Relaxed structures: AgInSiSe4

In AgInSiSe4, every Se atom was replaced by S or Te. Each began in the structure of AgInSiSe4, and the atoms and the lattice relaxed within its symmetry.

AgInSiSe4 (I-4), relaxed in r2SCAN+D3(BJ) (our DFT code):
{"group": "I-4", "cell": {"a": 5.757, "c": 10.707}, "sites": [["Ag", "2a", 0, 0, 0], ["In", "2d", 0, 0.5, 0.75], ["Se", "8g", 0.1955, 0.2489, 0.3714], ["Si", "2b", 0, 0, 0.5]]}

AgInSiSe4 (I-4), relaxed in mBEEF (VASP):
{"group": "I-4", "cell": {"a": 5.892, "c": 10.914}, "sites": [["Ag", "2a", 0, 0, 0], ["In", "2d", 0, 0.5, 0.75], ["Se", "8g", 0.2042, 0.2354, 0.3761], ["Si", "2b", 0, 0, 0.5]]}

AgInSiS4 (I-4), relaxed in PBEsol (our DFT code):
{"group": "I-4", "cell": {"a": 5.441, "c": 10.309}, "sites": [["Ag", "2a", 0, 0, 0], ["In", "2d", 0, 0.5, 0.75], ["S", "8g", 0.1959, 0.2455, 0.3746], ["Si", "2b", 0, 0, 0.5]]}

AgInSiS4 (I-4), relaxed in mBEEF (VASP):
{"group": "I-4", "cell": {"a": 5.655, "c": 10.356}, "sites": [["Ag", "2a", 0, 0, 0], ["In", "2d", 0, 0.5, 0.75], ["S", "8g", 0.2055, 0.2243, 0.3794], ["Si", "2b", 0, 0, 0.5]]}

AgInSiTe4 (I-4), relaxed in PBEsol (our DFT code):
{"group": "I-4", "cell": {"a": 6.042, "c": 11.779}, "sites": [["Ag", "2a", 0, 0, 0], ["In", "2d", 0, 0.5, 0.75], ["Si", "2b", 0, 0, 0.5], ["Te", "8g", 0.1976, 0.2686, 0.3691]]}

AgInSiTe4 (I-4), relaxed in r2SCAN+D3(BJ) (our DFT code):
{"group": "I-4", "cell": {"a": 6.126, "c": 11.787}, "sites": [["Ag", "2a", 0, 0, 0], ["In", "2d", 0, 0.5, 0.75], ["Si", "2b", 0, 0, 0.5], ["Te", "8g", 0.2006, 0.2604, 0.3704]]}

AgInSiTe4 (I-4), relaxed in mBEEF (VASP):
{"group": "I-4", "cell": {"a": 6.212, "c": 12.039}, "sites": [["Ag", "2a", 0, 0, 0], ["In", "2d", 0, 0.5, 0.75], ["Si", "2b", 0, 0, 0.5], ["Te", "8g", 0.2087, 0.2509, 0.375]]}

AgInSiS4 (I-4), held on the lattice of AgInSiSe4, relaxed in r2SCAN (our DFT code):
{"group": "I-4", "cell": {"a": 5.811, "c": 10.803}, "sites": [["Ag", "2a", 0, 0, 0], ["In", "2d", 0, 0.5, 0.75], ["S", "8g", 0.2133, 0.7851, 0.616], ["Si", "2b", 0, 0, 0.5]]}

AgInSiS4 (I-4), held on the lattice of AgInSiSe4, relaxed in PBEsol (our DFT code):
{"group": "I-4", "cell": {"a": 5.672, "c": 10.813}, "sites": [["Ag", "2a", 0, 0, 0], ["In", "2d", 0, 0.5, 0.75], ["S", "8g", 0.213, 0.2245, 0.383], ["Si", "2b", 0, 0, 0.5]]}

AgInSiS4 (I-4), held on the lattice of AgInSiSe4, relaxed in mBEEF (VASP):
{"group": "I-4", "cell": {"a": 5.89, "c": 10.916}, "sites": [["Ag", "2a", 0, 0, 0], ["In", "2d", 0, 0.5, 0.75], ["S", "8g", 0.2032, 0.7819, 0.6136], ["Si", "2b", 0, 0, 0.5]]}
